Relaxed structures from a DFT study of one Pt atom on free-standing monolayer 1H-WSe2 with O in place of one Se of the upper face

They can include metastable forms and reference structures, such as a clean host or a free molecule. Learned potentials proposed many of the starting structures, and made any amorphous part.

A slab (OPtSe53W27), relaxed in r2SCAN+rVV10:
82
Lattice="14.8463 8.5715 0 -14.8463 8.5715 0 0 0 17" pbc="T T F"
Se -0.001 17.095 6.189
Se -1.661 2.847 6.31
Se 1.659 2.847 6.31
Se -0.001 5.725 6.339
Se -11.558 8.581 6.339
Se 11.556 8.581 6.339
Se -9.901 5.717 6.362
Se -6.595 5.717 6.356
Se -3.296 5.714 6.352
Se 3.294 5.714 6.352
Se 6.593 5.717 6.356
Se 9.899 5.717 6.362
Se -8.255 8.581 6.36
Se -4.947 8.578 6.367
Se -1.645 8.585 6.378
Se 1.642 8.585 6.378
Se 4.945 8.578 6.367
Se 8.253 8.581 6.36
Se -9.894 11.428 6.352
Se -6.591 11.433 6.369
Se -3.282 11.445 6.393
Se -0.001 11.443 6.411
Se 3.28 11.445 6.393
Se 6.589 11.433 6.369
Se 9.892 11.428 6.352
Se -1.602 14.305 6.456
Se 1.6 14.306 6.456
W -1.564 0.926 7.937
W 1.562 0.926 7.938
W -6.595 3.812 8.024
W -3.29 3.795 8.006
W -0.001 3.793 7.977
W 3.288 3.795 8.006
W 6.593 3.812 8.024
W -11.529 6.691 8.034
W -8.242 6.673 8.021
W -4.943 6.663 8.023
W -1.647 6.659 8.021
W 1.645 6.659 8.021
W 4.941 6.663 8.023
W 8.24 6.674 8.021
W 11.527 6.691 8.034
W -9.92 9.53 8.021
W -6.605 9.526 8.031
W -3.304 9.523 8.042
W 3.301 9.522 8.042
W 6.603 9.526 8.031
W 9.918 9.53 8.021
W -4.951 12.391 8.043
W 4.949 12.391 8.044
W -0.001 9.529 8.061
W -1.641 12.374 8.088
W 1.639 12.374 8.088
W -0.001 15.38 8.092
O -0.001 0.113 8.984
Se -1.613 2.8 9.646
Se 1.61 2.8 9.645
Se -4.934 2.858 9.683
Se 4.932 2.858 9.683
Se -9.869 5.735 9.698
Se -6.592 5.717 9.688
Se -3.29 5.692 9.682
Se -0.001 5.68 9.671
Se 3.288 5.693 9.682
Se 6.59 5.717 9.688
Se 9.867 5.736 9.698
Se -11.641 8.605 9.668
Se -8.269 8.578 9.689
Se -4.958 8.562 9.696
Se -1.656 8.553 9.705
Se 1.653 8.553 9.705
Se 4.956 8.562 9.696
Se 8.267 8.578 9.689
Se 11.638 8.605 9.668
Se -6.61 11.431 9.697
Se -3.321 11.412 9.722
Se 3.318 11.412 9.722
Se 6.608 11.431 9.697
Se -0.001 11.425 9.755
Se 1.847 14.25 9.811
Se -1.849 14.25 9.811
Pt 0 15.253 10.811

A slab (OPtSe53W27), relaxed in r2SCAN+rVV10:
82
Lattice="14.8463 8.5715 0 -14.8463 8.5715 0 0 0 17" pbc="T T F"
Se 0.004 0.003 6.117
Se -1.654 2.838 6.31
Se -4.944 2.853 6.347
Se 1.67 2.853 6.282
Se 4.97 2.87 6.323
Se -9.885 5.714 6.309
Se -6.586 5.719 6.335
Se -3.291 5.708 6.338
Se 0.005 5.726 6.309
Se 3.309 5.717 6.325
Se -11.541 8.592 6.282
Se -8.241 8.58 6.325
Se -1.649 8.582 6.347
Se 1.66 8.581 6.335
Se -0.001 11.436 6.347
Se 3.297 11.439 6.338
Se 6.607 11.425 6.347
Se 1.63 14.292 6.31
Se 6.615 5.726 6.358
Se 9.934 5.736 6.441
Se 11.563 8.548 6.415
Se -4.933 8.58 6.351
Se 4.964 8.582 6.351
Se 8.269 8.574 6.374
Se -6.58 11.438 6.358
Se -3.287 11.446 6.374
Se -1.663 14.312 6.415
W -1.505 0.918 7.943
W 1.574 0.909 7.896
W 0.041 15.382 7.943
W -6.592 3.821 8.007
W -3.283 3.797 8.002
W 0.016 3.803 7.952
W 3.3 3.796 7.978
W 6.599 3.811 8.015
W -11.545 6.685 7.952
W -8.25 6.674 7.987
W -4.937 6.666 8.007
W -1.637 6.661 7.996
W 1.654 6.662 7.987
W 4.942 6.668 8.007
W -9.91 9.532 7.978
W -6.601 9.518 8.007
W -3.288 9.532 8.028
W 0.013 9.524 8.007
W 3.304 9.535 8.007
W 6.611 9.53 8.028
W 9.906 9.552 8.038
W -1.622 12.375 8.038
W 1.647 12.402 8.002
W 4.95 12.396 7.996
W 8.233 6.684 8.051
W 11.566 6.678 8.119
W -4.942 12.361 8.051
O 0.049 0.029 8.966
Se -1.577 2.819 9.632
Se 1.626 2.785 9.61
Se -9.913 5.74 9.645
Se 0.014 5.689 9.645
Se -11.622 8.588 9.61
Se 1.653 14.369 9.632
Se 4.931 2.847 9.657
Se -4.941 2.893 9.685
Se -6.603 5.73 9.665
Se -3.278 5.703 9.667
Se 3.285 5.693 9.657
Se 6.561 5.714 9.689
Se -8.274 8.571 9.657
Se -4.947 8.567 9.677
Se -1.633 8.559 9.674
Se 1.66 8.561 9.665
Se 4.945 8.576 9.677
Se 8.265 8.592 9.71
Se 11.659 8.771 9.729
Se -6.618 11.398 9.689
Se -3.274 11.434 9.71
Se 0.034 11.418 9.684
Se 3.3 11.453 9.667
Se 6.596 11.45 9.674
Se -1.421 14.284 9.729
Se 9.734 5.621 9.793
Pt 11.556 6.672 10.883

A slab (OPtSe53W27), relaxed in r2SCAN+rVV10:
82
Lattice="14.8463 8.5715 0 -14.8463 8.5715 0 0 0 17" pbc="T T F"
Se -0.051 0.028 6.189
Se 1.644 2.848 6.34
Se -9.898 5.714 6.34
Se -11.56 8.589 6.311
Se -1.646 14.294 6.34
Se 1.627 14.287 6.311
Se -4.945 2.854 6.412
Se 4.942 2.865 6.352
Se -6.598 5.706 6.379
Se -3.303 5.694 6.394
Se -0.008 5.716 6.362
Se 3.296 5.709 6.361
Se 6.598 5.724 6.37
Se 9.892 5.719 6.362
Se -8.259 8.572 6.353
Se -4.953 8.57 6.368
Se -1.659 8.566 6.37
Se 1.646 8.579 6.357
Se 4.947 8.575 6.368
Se 8.263 8.583 6.394
Se -6.607 11.427 6.357
Se -3.297 11.433 6.361
Se -0.011 11.429 6.352
Se 3.293 11.436 6.353
Se 6.605 11.432 6.379
Se -1.666 2.81 6.456
Se 11.579 8.608 6.456
W -13.272 9.466 7.938
W 0.012 15.331 7.938
W 0.022 3.819 8.034
W 3.285 3.792 8.022
W 6.59 3.809 8.024
W -11.57 6.679 7.978
W -8.265 6.672 8.022
W -4.957 6.675 8.043
W -1.649 6.667 8.044
W 1.65 6.674 8.021
W 4.939 6.665 8.032
W 8.248 6.665 8.044
W -9.924 9.527 8.007
W -6.614 9.524 8.024
W -3.304 9.532 8.032
W -0.005 9.531 8.024
W 3.291 9.536 8.024
W 6.587 9.526 8.043
W -4.955 12.376 8.021
W -1.642 12.4 8.022
W 1.633 12.401 8.007
W 4.935 12.392 8.022
W -3.297 15.213 8.035
W -1.536 0.886 8.092
W -6.603 3.811 8.062
W -3.319 3.809 8.089
W 9.887 9.54 8.089
O -14.757 8.519 8.985
Se -11.624 8.572 9.646
Se 1.61 14.352 9.646
Se 1.624 2.765 9.668
Se 4.933 2.847 9.684
Se -9.936 5.735 9.672
Se -6.621 5.732 9.706
Se -3.312 5.745 9.723
Se 0.025 5.734 9.699
Se 3.286 5.698 9.69
Se 6.586 5.708 9.698
Se -8.281 8.578 9.683
Se -4.961 8.588 9.697
Se -1.651 8.584 9.698
Se 1.646 8.581 9.689
Se 4.928 8.573 9.697
Se 8.214 8.566 9.723
Se -6.609 11.426 9.689
Se -3.292 11.447 9.69
Se 0 11.446 9.684
Se 6.571 11.438 9.706
Se 3.277 11.453 9.683
Se -4.954 14.253 9.699
Se -1.583 14.353 9.668
Se -4.961 2.864 9.756
Se -1.59 3.052 9.812
Se 11.407 8.421 9.812
Pt -1.649 0.951 10.811

A slab (OPtSe53W27), relaxed in r2SCAN+rVV10:
82
Lattice="14.8463 8.5715 0 -14.8463 8.5715 0 0 0 17" pbc="T T F"
Se -0.001 17.125 6.117
Se -6.591 5.695 6.347
Se 6.589 5.696 6.347
Se -11.563 8.572 6.31
Se -8.259 8.555 6.338
Se 8.257 8.555 6.338
Se 11.561 8.572 6.31
Se -9.905 11.413 6.347
Se -6.602 11.402 6.335
Se -3.297 11.405 6.325
Se -0.001 11.391 6.323
Se 3.295 11.405 6.325
Se 6.6 11.402 6.335
Se 9.903 11.413 6.347
Se -4.957 14.262 6.308
Se -1.637 14.257 6.283
Se 1.635 14.257 6.283
Se 4.955 14.262 6.309
Se -1.622 2.842 6.416
Se 1.619 2.842 6.416
Se -3.292 5.681 6.374
Se -0.001 5.659 6.442
Se 3.289 5.681 6.374
Se -4.951 8.54 6.351
Se -1.652 8.537 6.359
Se 1.65 8.538 6.359
Se 4.949 8.54 6.351
W -13.301 9.403 7.943
W 13.298 9.403 7.943
W -0.001 15.312 7.896
W -3.32 3.775 8.039
W 3.318 3.775 8.039
W -8.261 6.645 7.996
W -4.949 6.64 8.028
W 4.946 6.64 8.028
W 8.259 6.645 7.996
W -9.918 9.503 8.002
W -6.606 9.501 8.007
W -3.305 9.516 8.007
W -0.001 9.509 8.016
W 3.302 9.516 8.007
W 6.604 9.501 8.007
W 9.916 9.503 8.002
W -8.243 12.356 8.007
W -4.944 12.366 7.987
W -1.638 12.374 7.978
W 1.636 12.374 7.978
W 4.941 12.366 7.987
W 8.24 12.356 8.007
W -3.286 15.214 7.952
W 3.284 15.214 7.952
W -0.001 3.774 8.119
W -1.672 6.657 8.052
W 1.67 6.657 8.052
O -0.001 17.073 8.966
Se -11.618 8.514 9.632
Se 11.616 8.514 9.632
Se -4.92 14.273 9.645
Se -1.6 14.328 9.61
Se 1.597 14.328 9.61
Se 4.918 14.273 9.645
Se -1.767 2.647 9.728
Se 1.765 2.647 9.728
Se -6.619 5.692 9.674
Se -3.309 5.676 9.71
Se 3.307 5.676 9.71
Se 6.617 5.692 9.674
Se -8.269 8.546 9.667
Se 8.267 8.546 9.667
Se -4.956 8.559 9.678
Se -1.668 8.591 9.689
Se 1.666 8.591 9.689
Se 4.953 8.559 9.678
Se -9.872 11.391 9.685
Se -6.585 11.411 9.665
Se -3.288 11.438 9.657
Se -0.001 11.436 9.658
Se 3.286 11.438 9.657
Se 6.582 11.411 9.665
Se 9.87 11.391 9.685
Se -0.001 5.89 9.795
Pt -0.001 3.787 10.883

A slab (OPtSe53W27), relaxed in r2SCAN+rVV10:
82
Lattice="14.8463 8.5715 0 -14.8463 8.5715 0 0 0 17" pbc="T T F"
Pt -0.002 15.186 6.144
Se -0.002 0.223 7.105
Se -1.815 14.179 7.342
Se 1.812 14.179 7.342
Se -1.68 2.883 7.448
Se 1.677 2.883 7.448
Se -11.532 8.598 7.418
Se 11.529 8.598 7.418
Se -4.961 2.869 7.498
Se 4.958 2.869 7.498
Se -9.848 5.704 7.47
Se -6.588 5.714 7.521
Se -3.305 5.716 7.516
Se -0.001 5.725 7.493
Se 3.302 5.716 7.516
Se 6.585 5.714 7.521
Se 9.845 5.704 7.47
Se -8.241 8.573 7.507
Se -4.954 8.561 7.527
Se -1.658 8.558 7.516
Se 1.655 8.558 7.516
Se 4.951 8.561 7.527
Se 8.238 8.573 7.507
Se -6.607 11.42 7.515
Se -3.321 11.392 7.492
Se -0.001 11.396 7.46
Se 3.318 11.392 7.493
Se 6.604 11.42 7.515
W -0.002 15.355 8.896
W -1.563 0.901 9.011
W 1.56 0.901 9.01
W -0.001 3.789 9.118
W -11.535 6.688 9.077
W 11.532 6.688 9.077
W -9.921 9.528 9.142
W 9.918 9.528 9.142
W -1.639 12.369 9.115
W 1.636 12.369 9.115
W -3.298 3.793 9.161
W 3.296 3.793 9.161
W 6.595 3.807 9.182
W -8.25 6.667 9.172
W -4.946 6.659 9.194
W -1.647 6.652 9.179
W 1.644 6.652 9.179
W 4.943 6.659 9.194
W 8.247 6.667 9.172
W -6.605 9.521 9.187
W -3.302 9.519 9.185
W -0.001 9.522 9.165
W 3.299 9.519 9.185
W 6.602 9.521 9.187
W -4.946 12.385 9.159
W 4.943 12.385 9.16
W 8.248 12.379 9.182
O -0.001 17.103 9.977
Se -11.658 8.571 10.744
Se 11.655 8.571 10.744
Se -1.561 14.393 10.658
Se 1.558 14.393 10.658
Se -1.607 2.75 10.764
Se 1.604 2.75 10.763
Se -3.287 5.684 10.847
Se -0.001 5.664 10.827
Se 3.284 5.684 10.847
Se -8.285 8.575 10.834
Se -1.643 8.566 10.843
Se 1.64 8.566 10.842
Se 8.283 8.575 10.834
Se -9.916 11.409 10.832
Se -6.589 11.436 10.842
Se 6.586 11.436 10.842
Se 9.913 11.409 10.832
Se -3.275 11.458 10.821
Se -0.001 11.457 10.804
Se 3.272 11.458 10.821
Se -4.906 14.308 10.805
Se 4.903 14.308 10.806
Se -6.608 5.712 10.851
Se 6.605 5.712 10.851
Se -4.951 8.571 10.857
Se 4.948 8.571 10.857

A slab (OPtSe53W27), relaxed in r2SCAN+rVV10:
82
Lattice="14.8463 8.5715 0 -14.8463 8.5715 0 0 0 17" pbc="T T F"
Pt -0.002 17.14 5.644
Se 14.845 8.571 7.837
Se -1.666 2.846 7.97
Se 1.663 2.846 7.971
Se -4.957 2.861 8.015
Se 4.954 2.861 8.015
Se -9.9 5.715 8.005
Se -6.601 5.717 8.025
Se -3.303 5.71 8.02
Se -0.001 5.713 8.005
Se 3.3 5.71 8.019
Se 6.598 5.717 8.025
Se 9.897 5.715 8.005
Se -11.551 8.59 7.971
Se -8.252 8.576 8.02
Se -4.95 8.571 8.032
Se -1.652 8.569 8.025
Se 1.65 8.569 8.025
Se 4.947 8.572 8.032
Se 8.249 8.576 8.02
Se 11.547 8.59 7.971
Se -6.597 11.429 8.025
Se -3.296 11.429 8.02
Se -0.002 11.421 8.015
Se 3.293 11.429 8.02
Se 6.594 11.429 8.025
Se -1.634 14.278 7.971
Se 1.631 14.278 7.971
W -1.585 0.914 9.588
W 1.582 0.914 9.588
W -0.001 3.778 9.641
W -11.575 6.682 9.641
W 11.573 6.682 9.641
W -0.002 15.315 9.589
W -6.601 3.811 9.688
W -3.29 3.791 9.672
W 3.287 3.791 9.672
W 6.599 3.81 9.688
W -8.26 6.671 9.683
W -4.949 6.661 9.692
W -1.649 6.655 9.683
W 1.647 6.655 9.683
W 4.946 6.661 9.692
W 8.257 6.671 9.683
W -9.92 9.524 9.672
W -6.605 9.525 9.692
W -3.296 9.528 9.692
W -0.002 9.522 9.688
W 3.294 9.528 9.692
W 6.602 9.525 9.692
W 9.917 9.524 9.672
W -4.941 12.388 9.683
W -1.64 12.4 9.672
W 1.638 12.4 9.672
W 4.938 12.388 9.683
O -0.001 0.001 10.561
Se -4.936 2.849 11.343
Se -1.614 2.78 11.307
Se 1.611 2.78 11.307
Se 4.934 2.849 11.343
Se -9.935 5.735 11.332
Se -3.291 5.69 11.348
Se -0.001 5.673 11.331
Se 3.288 5.691 11.348
Se 9.932 5.735 11.332
Se -11.634 8.578 11.307
Se -8.275 8.575 11.348
Se 8.272 8.575 11.348
Se 11.631 8.578 11.307
Se -3.285 11.449 11.349
Se -0.001 11.445 11.343
Se 3.282 11.449 11.349
Se -1.602 14.357 11.307
Se 1.6 14.357 11.307
Se -6.609 5.716 11.353
Se 6.606 5.716 11.353
Se -4.95 8.571 11.356
Se -1.648 8.562 11.353
Se 1.645 8.562 11.353
Se 4.947 8.571 11.356
Se -6.593 11.436 11.353
Se 6.591 11.436 11.353

A slab (OPtSe53W27), relaxed in r2SCAN+rVV10:
82
Lattice="14.8463 8.5715 0 -14.8463 8.5715 0 0 0 17" pbc="T T F"
Pt -0.001 2.033 5.983
Se -0.001 17.123 7.367
Se -1.671 2.852 7.594
Se 1.669 2.852 7.594
Se -0.001 5.719 7.647
Se -11.55 8.584 7.614
Se 11.548 8.584 7.614
Se -1.634 14.269 7.63
Se 1.631 14.269 7.63
Se -6.604 5.718 7.685
Se -3.311 5.715 7.677
Se 3.309 5.715 7.677
Se 6.602 5.718 7.685
Se -8.254 8.575 7.676
Se -4.953 8.572 7.69
Se -1.654 8.567 7.684
Se 1.652 8.567 7.684
Se 4.951 8.573 7.69
Se 8.252 8.576 7.676
Se -9.882 11.435 7.666
Se -6.593 11.428 7.683
Se -3.295 11.424 7.678
Se -0.001 11.414 7.672
Se 3.293 11.424 7.678
Se 6.591 11.428 7.684
Se 9.88 11.435 7.667
Se -4.949 14.282 7.659
Se 4.947 14.282 7.659
W -13.299 9.457 9.204
W 13.296 9.457 9.204
W -0.001 15.324 9.24
W -3.319 3.8 9.332
W -0.001 3.791 9.279
W 3.317 3.8 9.332
W -1.647 6.649 9.336
W 1.645 6.649 9.336
W -8.266 6.67 9.34
W 8.263 6.67 9.339
W -9.927 9.529 9.322
W -0.001 9.519 9.347
W 9.924 9.529 9.322
W -8.243 12.38 9.347
W -4.938 12.388 9.341
W -1.638 12.39 9.331
W 1.635 12.39 9.331
W 4.936 12.388 9.341
W 8.241 12.38 9.347
W -3.274 15.25 9.291
W 3.271 15.25 9.291
W -4.951 6.665 9.352
W 4.949 6.665 9.352
W -6.607 9.525 9.351
W -3.3 9.525 9.352
W 3.297 9.525 9.352
W 6.605 9.525 9.351
O -0.001 17.131 10.222
Se -1.614 2.766 10.921
Se 1.612 2.767 10.921
Se -11.657 8.583 10.94
Se 11.654 8.583 10.94
Se -6.613 5.717 11.01
Se -3.294 5.691 11.008
Se -0.001 5.665 10.984
Se 3.292 5.692 11.008
Se 6.611 5.717 11.01
Se 9.938 5.737 10.989
Se -8.284 8.577 11.002
Se -4.954 8.572 11.017
Se -1.649 8.556 11.009
Se 1.647 8.556 11.009
Se 4.952 8.572 11.017
Se 8.282 8.577 11.002
Se -9.906 11.419 11.005
Se -6.59 11.435 11.012
Se -3.284 11.446 11.008
Se -0.001 11.439 11.004
Se 3.281 11.446 11.008
Se 6.588 11.435 11.012
Se 9.903 11.419 11.005
Se 4.906 14.308 10.989
Se -1.598 14.356 10.957
Se 1.596 14.356 10.957

A slab (OPtSe53W27), relaxed in r2SCAN+rVV10:
82
Lattice="14.8463 8.5715 0 -14.8463 8.5715 0 0 0 17" pbc="T T F"
Se -14.737 8.507 6.436
Se 4.945 2.855 6.722
Se -9.852 5.687 6.728
Se 3.295 5.706 6.747
Se -8.231 8.547 6.731
Se -11.503 8.575 6.668
Se 1.654 8.583 6.731
Se -6.609 11.418 6.731
Se -3.296 11.434 6.744
Se 0 11.43 6.72
Se 3.329 11.424 6.73
Se 1.67 14.242 6.666
Se 1.614 2.881 6.759
Se -6.556 5.667 6.833
Se -0.021 5.724 6.819
Se 6.594 5.719 6.77
Se 9.877 5.726 6.817
Se -4.943 8.556 6.78
Se -1.656 8.572 6.769
Se 4.966 8.572 6.781
Se 6.66 11.414 6.833
Se -1.687 14.3 6.754
Se -3.296 5.702 6.861
Se 8.262 8.575 6.862
Se -1.658 2.865 7.011
Se 11.534 8.572 7.005
Se -4.86 2.807 7.11
W -11.54 6.661 8.339
W -13.213 9.44 8.295
W 0.064 15.288 8.292
W 3.3 3.779 8.405
W 4.928 6.647 8.43
W -8.246 6.669 8.426
W 1.67 6.704 8.415
W 13.563 9.306 8.373
W -9.896 9.515 8.378
W -6.617 9.526 8.409
W 0.01 9.546 8.404
W 3.289 9.537 8.409
W -3.294 9.551 8.428
W -4.971 12.343 8.413
W -8.264 12.36 8.405
W -1.624 12.392 8.402
W 1.659 12.382 8.376
W 4.948 12.376 8.426
W 0.057 3.87 8.535
W 8.19 6.649 8.494
W -4.944 6.698 8.499
W -1.664 6.726 8.495
W 6.575 9.503 8.499
W -3.321 15.156 8.529
W -6.626 3.825 8.562
W -3.253 4.02 8.734
W 9.742 9.38 8.733
O 0.192 17.027 9.37
Pt -2.82 1.634 9.843
Se -11.589 8.549 10.011
Se 1.647 14.33 10.01
Se 1.683 2.741 10.066
Se -9.931 5.733 10.06
Se 3.285 5.682 10.081
Se 6.534 5.654 10.11
Se 0.071 5.848 10.127
Se -8.275 8.58 10.073
Se -4.967 8.644 10.105
Se 1.654 8.608 10.08
Se 4.878 8.55 10.105
Se -1.63 8.659 10.11
Se -9.907 11.395 10.064
Se -6.628 11.407 10.079
Se 3.278 11.446 10.073
Se -3.279 11.456 10.079
Se 0.024 11.453 10.062
Se -5.026 14.157 10.125
Se -1.533 14.311 10.063
Se -6.637 5.776 10.162
Se 6.526 11.431 10.162
Se -3.312 5.946 10.277
Se 8.045 8.467 10.276
Se -5.074 2.929 10.352
Se -1.436 3.404 10.564
Se 11.191 8.113 10.556

A slab (OPtSe53W27), relaxed in r2SCAN+rVV10:
82
Lattice="14.8463 8.5715 0 -14.8463 8.5715 0 0 0 17" pbc="T T F"
Se 0.177 17.013 6.639
Se 1.934 14.106 6.697
Se 1.642 2.826 6.91
Se 4.935 2.864 6.931
Se -9.76 5.687 6.888
Se 9.738 5.675 6.853
Se -6.558 5.764 6.941
Se -0.027 5.807 6.904
Se -3.33 5.913 6.882
Se 4.905 8.539 6.944
Se 11.35 8.537 6.897
Se -11.458 8.555 6.87
Se -8.221 8.597 6.917
Se 1.638 8.588 6.935
Se 8.118 8.551 6.917
Se -4.956 8.675 6.938
Se -1.657 8.661 6.948
Se 3.366 11.362 6.917
Se 6.612 11.41 6.946
Se -6.637 11.451 6.945
Se -3.301 11.511 6.932
Se 0.014 11.459 6.902
Se -1.604 14.392 6.923
Se -4.998 2.93 6.974
Se -1.668 3.083 6.963
Se 3.248 5.697 6.956
Se 6.522 5.712 6.962
W 13.392 8.008 8.449
W 0.513 15.085 8.408
W -11.437 6.603 8.514
W -13.179 9.413 8.487
Pt -2.579 1.594 8.604
W 3.263 3.76 8.597
W 6.556 3.811 8.617
W -6.619 3.858 8.613
W 0.087 3.937 8.581
W -3.369 4.136 8.608
W 11.262 6.549 8.583
W -8.201 6.703 8.591
W 1.601 6.697 8.608
W 4.882 6.657 8.626
W 8.179 6.665 8.623
W -4.936 6.789 8.613
W -1.677 6.753 8.607
W -9.878 9.517 8.581
W 3.291 9.505 8.611
W 6.536 9.492 8.624
W 9.66 9.5 8.623
W -6.617 9.565 8.611
W -3.309 9.624 8.608
W 0.015 9.588 8.596
W -4.99 12.422 8.607
W -1.608 12.446 8.566
W 1.724 12.368 8.55
W 4.982 12.375 8.587
O 0.258 16.862 9.505
Se -1.522 14.489 10.102
Se 1.591 2.723 10.205
Se -1.651 3.079 10.234
Se -9.83 5.718 10.241
Se -11.558 8.523 10.197
Se 0.026 11.507 10.24
Se -4.994 2.936 10.259
Se 3.23 5.673 10.271
Se 6.525 5.703 10.288
Se -6.581 5.774 10.273
Se -0.028 5.779 10.295
Se -3.326 5.911 10.338
Se 11.427 8.527 10.28
Se -8.256 8.591 10.275
Se 1.626 8.597 10.279
Se 4.892 8.55 10.301
Se 8.125 8.552 10.336
Se -4.954 8.679 10.286
Se -1.648 8.668 10.262
Se -9.935 11.404 10.269
Se -6.63 11.449 10.282
Se 3.329 11.417 10.255
Se 6.588 11.435 10.274
Se -3.267 11.538 10.257
Se 1.835 14.235 10.283
Se 9.781 5.683 10.361

A slab (OPtSe53W27), relaxed in r2SCAN+rVV10:
82
Lattice="14.8463 8.5715 0 -14.8463 8.5715 0 0 0 17" pbc="T T F"
Se -1.865 3.572 6.496
Se 0.275 16.704 6.548
Se 1.805 2.912 6.812
Se 0.022 5.99 6.916
Se -11.384 8.49 6.916
Pt -0.489 1.779 7.032
Se 11.483 8.473 7.036
Se 9.832 11.419 7.034
Se 1.706 14.137 7.04
Se -6.606 5.728 7.121
Se 6.601 5.712 7.131
Se 3.326 5.768 7.056
Se -3.387 5.917 7.056
Se 8.224 8.545 7.119
Se -8.205 8.566 7.116
Se 1.669 8.645 7.124
Se 4.951 8.577 7.131
Se -1.675 8.675 7.123
Se -9.842 11.428 7.058
Se -0.007 11.42 7.14
Se 3.318 11.404 7.135
Se 6.585 11.41 7.119
Se -4.982 14.241 7.134
Se -1.692 14.194 7.082
Se 4.996 14.238 7.088
Se -4.971 8.628 7.156
Se -6.596 11.428 7.153
Se -3.32 11.433 7.165
W -0.037 4.034 8.409
W -13.157 9.347 8.401
W -3.359 3.899 8.584
W 0.039 15.211 8.597
W 3.3 3.808 8.651
W -1.638 6.729 8.71
W 1.642 6.696 8.721
W 13.22 9.11 8.683
W -9.919 9.505 8.713
W 9.92 9.515 8.721
W 3.312 15.225 8.683
W 6.583 3.803 8.79
W -8.255 6.662 8.781
W -4.979 6.715 8.801
W 4.94 6.666 8.78
W 8.246 6.652 8.804
W -6.616 9.537 8.826
W -3.318 9.548 8.834
W 0 9.542 8.808
W 3.317 9.528 8.813
W 6.597 9.519 8.795
W 1.661 12.349 8.796
W -4.965 12.375 8.835
W -1.647 12.371 8.812
W 4.954 12.371 8.794
W 8.242 12.372 8.76
W -3.329 15.209 8.775
O 0.061 17.017 9.51
Se 1.492 2.748 10.05
Se -1.612 2.759 10.014
Se -0.014 5.668 10.328
Se -11.677 8.583 10.299
Se 4.86 2.839 10.384
Se -4.877 2.878 10.351
Se -9.934 5.734 10.423
Se -6.611 5.7 10.45
Se -3.273 5.689 10.365
Se 3.253 5.653 10.38
Se -8.314 8.574 10.442
Se 8.285 8.591 10.432
Se 1.624 14.346 10.367
Se -1.573 14.354 10.399
Se 6.575 5.708 10.46
Se 9.895 5.714 10.483
Se 1.653 8.546 10.451
Se -4.97 8.58 10.501
Se -1.648 8.558 10.459
Se 4.958 8.552 10.471
Se 11.551 8.554 10.463
Se -6.64 11.435 10.493
Se -3.296 11.449 10.504
Se 0.009 11.433 10.484
Se 3.31 11.435 10.48
Se 6.617 11.428 10.456

A slab (OPtSe53W27), relaxed in r2SCAN+rVV10:
82
Lattice="14.8463 8.5715 0 -14.8463 8.5715 0 0 0 17" pbc="T T F"
Se -1.468 3.472 6.543
Se 11.143 8.118 6.589
Se -5.086 2.938 6.828
Se 0.107 17.067 6.846
Se -3.323 5.951 6.912
Se 8.046 8.476 6.918
Se 1.72 2.838 7.003
Se -6.622 5.775 7.018
Se 0.067 5.868 7.041
Se -11.49 8.561 7.029
Se 6.536 11.419 7.018
Se -1.597 14.226 7.02
Se 1.688 14.233 7.031
Se -9.886 5.707 7.059
Se 3.298 5.71 7.095
Se 6.541 5.665 7.083
Se 4.884 8.549 7.09
Se -8.245 8.586 7.088
Se -4.964 8.642 7.093
Se 1.656 8.605 7.109
Se -1.637 8.653 7.084
Se -9.885 11.418 7.092
Se -6.623 11.408 7.11
Se -3.295 11.433 7.102
Se 0.015 11.422 7.1
Se 3.289 11.417 7.091
Se -5.035 14.156 7.051
Pt -2.808 1.648 7.18
W -3.261 4.009 8.436
W 9.758 9.398 8.444
W -6.627 3.827 8.622
W 0.044 3.855 8.586
W -13.216 9.446 8.62
W -3.309 15.173 8.613
W 0.066 15.28 8.63
W 3.297 3.783 8.738
W -8.247 6.673 8.729
W -4.944 6.697 8.696
W -1.666 6.717 8.691
W 8.201 6.655 8.696
W 13.481 9.314 8.727
W 6.579 9.505 8.694
W 4.946 12.376 8.73
W 3.303 15.233 8.709
W 4.931 6.649 8.765
W 1.672 6.698 8.766
W -9.901 9.515 8.751
W -6.618 9.527 8.78
W -3.294 9.549 8.77
W 0.01 9.541 8.781
W 3.29 9.536 8.779
W -4.965 12.344 8.772
W -8.261 12.364 8.778
W -1.628 12.39 8.751
W 1.658 12.385 8.758
O 0.167 17.044 9.727
Se -4.856 2.812 10.072
Se -1.632 2.825 10.15
Se 11.564 8.561 10.184
Se 1.578 2.781 10.312
Se -6.576 5.674 10.348
Se -3.293 5.681 10.321
Se -0.018 5.681 10.34
Se 8.282 8.586 10.321
Se 6.647 11.428 10.348
Se -1.609 14.375 10.331
Se -9.9 5.716 10.39
Se 3.286 5.68 10.43
Se 6.602 5.718 10.421
Se 9.913 5.738 10.353
Se -8.267 8.548 10.43
Se -11.613 8.566 10.37
Se -4.948 8.555 10.416
Se -1.651 8.564 10.422
Se 4.967 8.575 10.414
Se -9.925 11.409 10.43
Se -3.281 11.452 10.44
Se 0.008 11.455 10.438
Se 3.315 11.452 10.432
Se 1.631 14.339 10.38
Se 1.652 8.578 10.456
Se -6.61 11.422 10.457
